Relaxed surfaces of LiInHfS4 (P4122)

Miller indices refer to the conventional cell with roughly a = 7.5 Å, c = 10.6 Å. A slab's termination, or an adsorbate's site, needn't be the most stable one. Unless it was free, the lattice is the bulk crystal's, which may come from another functional.

A (110) slab with CO added as an adsorbate (1 C, 8 Hf, 8 In, 8 Li, 1 O and 32 S atoms), relaxed in r2SCAN+rVV10 with the first 28 atoms held:
58
Lattice="10.4964 0 0 0 10.6936 0 0 0 25.5932" pbc="T T F"
Li 9.184 0 6.723
S 2.735 1.311 7.19
S 5.138 9.382 7.19
S 10.302 4.079 7.438
S 8.067 6.615 7.438
S 7.69 1.626 7.459
S 0.182 9.067 7.459
In 5.145 1.141 7.72
S 5.397 4.088 7.702
S 2.475 6.606 7.702
In 2.727 9.552 7.72
Hf 7.865 4.215 7.909
Hf 0.007 6.478 7.909
Li 1.396 2.627 8.702
Li 6.476 8.067 8.702
In 7.91 1.295 10.129
Hf 5.157 4.033 10.144
Hf 2.716 6.66 10.144
In 10.459 9.399 10.129
S 5.327 1.489 10.241
S 2.545 9.204 10.241
S 10.473 1.287 10.287
S 7.764 4.021 10.3
S 2.678 4.094 10.267
S 5.195 6.6 10.267
S 0.109 6.673 10.3
S 7.896 9.406 10.287
Li 3.936 0 11.425
Li 9.185 5.35 11.657
S 7.939 1.233 12.81
S 2.513 1.339 12.789
S 0.048 3.845 12.831
S 5.207 4.088 12.815
S 2.617 6.669 12.785
S 7.796 6.84 12.817
S 5.347 9.369 12.823
Hf 10.413 1.283 12.915
In 5.188 6.695 12.948
S 10.432 9.441 12.878
In 2.625 4.107 12.991
Hf 7.922 9.36 12.976
Li 6.662 2.645 14.219
Li 1.23 7.895 14.499
Hf 2.655 1.279 15.175
In 7.92 6.528 15.34
Hf 5.198 9.545 15.285
S 0.137 1.409 15.429
In 10.251 4.053 15.352
S 7.741 9.404 15.42
S 5.11 1.288 15.647
S 2.587 3.795 15.584
S 5.358 6.906 15.585
S 2.762 9.546 15.705
S 7.739 4.052 15.807
Li 5.009 4.44 15.787
S 10.324 6.478 15.942
C 5.442 9.358 17.651
O 5.564 9.255 18.765

A (110) slab with CO added as an adsorbate (1 C, 8 Hf, 8 In, 8 Li, 1 O and 32 S atoms), relaxed in r2SCAN+rVV10 with the first 28 atoms held:
58
Lattice="10.4964 0 0 0 10.6936 0 0 0 25.5932" pbc="T T F"
Li 9.184 0 6.723
S 2.735 1.311 7.19
S 5.138 9.382 7.19
S 10.302 4.079 7.438
S 8.067 6.615 7.438
S 7.69 1.626 7.459
S 0.182 9.067 7.459
In 5.145 1.141 7.72
S 5.397 4.088 7.702
S 2.475 6.606 7.702
In 2.727 9.552 7.72
Hf 7.865 4.215 7.909
Hf 0.007 6.478 7.909
Li 1.396 2.627 8.702
Li 6.476 8.067 8.702
In 7.91 1.295 10.129
Hf 5.157 4.033 10.144
Hf 2.716 6.66 10.144
In 10.459 9.399 10.129
S 5.327 1.489 10.241
S 2.545 9.204 10.241
S 10.473 1.287 10.287
S 7.764 4.021 10.3
S 2.678 4.094 10.267
S 5.195 6.6 10.267
S 0.109 6.673 10.3
S 7.896 9.406 10.287
Li 3.936 0 11.425
Li 9.186 5.344 11.663
S 2.519 1.323 12.804
S 0.081 3.851 12.828
S 5.236 4.046 12.796
S 2.653 6.626 12.811
S 7.807 6.838 12.841
S 5.36 9.366 12.781
S 10.435 9.452 12.811
S 7.92 1.251 12.857
Hf 7.958 9.383 12.936
Hf 10.399 1.322 12.961
In 2.673 4.039 12.964
In 5.225 6.621 12.979
Li 1.223 8.03 14.3
Li 6.63 2.768 14.463
Hf 2.633 1.168 15.196
Hf 5.232 9.515 15.17
In 10.418 4.206 15.348
S 0.156 1.258 15.398
In 8.001 6.569 15.372
S 7.722 9.358 15.407
S 2.46 3.764 15.619
S 5.358 6.946 15.6
S 2.788 9.433 15.638
S 5.067 1.224 15.675
S 10.473 6.678 15.833
S 8.023 4.121 15.93
Li 3.17 6.038 16.135
C 2.356 6.96 17.956
O 1.954 7.465 18.876

A (110) slab (8 Hf, 8 In, 8 Li and 32 S atoms), relaxed in r2SCAN+rVV10 with the first 28 atoms held:
56
Lattice="10.4964 0 0 0 10.6936 0 0 0 25.5932" pbc="T T F"
Li 9.184 0 6.723
S 2.735 1.311 7.19
S 5.138 9.382 7.19
S 10.302 4.079 7.438
S 8.067 6.615 7.438
S 7.69 1.626 7.459
S 0.182 9.067 7.459
In 5.145 1.141 7.72
S 5.397 4.088 7.702
S 2.475 6.606 7.702
In 2.727 9.552 7.72
Hf 7.865 4.215 7.909
Hf 0.007 6.478 7.909
Li 1.396 2.627 8.702
Li 6.476 8.067 8.702
In 7.91 1.295 10.129
Hf 5.157 4.033 10.144
Hf 2.716 6.66 10.144
In 10.459 9.399 10.129
S 5.327 1.489 10.241
S 2.545 9.204 10.241
S 10.473 1.287 10.287
S 7.764 4.021 10.3
S 2.678 4.094 10.267
S 5.195 6.6 10.267
S 0.109 6.673 10.3
S 7.896 9.406 10.287
Li 3.936 0 11.425
Li 9.183 5.349 11.658
S 7.949 1.227 12.803
S 2.517 1.337 12.781
S 0.051 3.851 12.838
S 5.215 4.075 12.809
S 2.626 6.661 12.787
S 7.793 6.841 12.815
S 5.357 9.375 12.797
Hf 10.427 1.303 12.926
S 10.458 9.443 12.882
In 2.634 4.095 13.001
In 5.193 6.667 12.958
Hf 7.978 9.358 12.966
Li 6.657 2.624 14.224
Li 1.253 7.886 14.514
Hf 2.68 1.243 15.172
Hf 5.217 9.51 15.189
In 7.924 6.508 15.342
S 0.149 1.399 15.427
In 10.269 4.046 15.368
S 7.71 9.406 15.405
S 5.124 1.252 15.61
S 2.594 3.776 15.586
S 5.369 6.917 15.596
S 2.788 9.517 15.676
S 7.749 4.037 15.802
Li 5.005 4.443 15.841
S 10.325 6.477 15.94
